Relaxed surfaces of Ga5La3O12 (Pm)

Miller indices refer to the conventional cell with roughly a = 5.5 Å, b = 7.7 Å, c = 5.4 Å, beta = 90.3°. A slab's termination, or an adsorbate's site, needn't be the most stable one. Unless it was free, the lattice is the bulk crystal's, which may come from another functional.

A (100) slab (10 Ga, 6 La and 24 O atoms), relaxed in r2SCAN with the first 15 atoms held:
40
Lattice="5.3724 0 0 0 7.8621 0 0 0 25.8313" pbc="T T F"
Ga 4.637 1.963 11.034
Ga 4.637 5.899 11.034
La 1.769 3.931 11.171
O 4.22 3.931 11.359
La 1.879 0 11.674
O 0.556 2.093 12.427
O 0.556 5.769 12.427
O 3.205 1.371 13.404
O 3.205 6.491 13.404
La 4.282 3.931 13.747
O 1.894 3.931 13.999
O 0.75 0 14.133
Ga 1.487 1.89 14.219
Ga 1.487 5.972 14.219
Ga 4.225 0 14.266
O 3.801 1.491 7.918
O 3.801 6.371 7.918
La 4.628 3.931 8.15
O 2.35 3.931 8.321
O 1.265 0 8.396
Ga 4.733 0 8.615
Ga 2.124 1.779 8.727
Ga 2.124 6.083 8.727
O 0.454 2.432 9.542
O 0.454 5.43 9.542
O 2.863 1.821 10.463
O 2.863 6.041 10.463
O 4.841 0 10.577
O 5.254 2.427 15.153
O 5.254 5.435 15.153
O 2.25 1.789 16.041
O 2.25 6.073 16.041
O 4.222 0 16.132
Ga 4.019 2.063 16.579
Ga 4.019 5.799 16.579
O 3.576 3.931 16.819
La 1.133 3.931 16.861
La 1.014 0 17.213
O 5.327 1.937 17.881
O 5.327 5.925 17.881
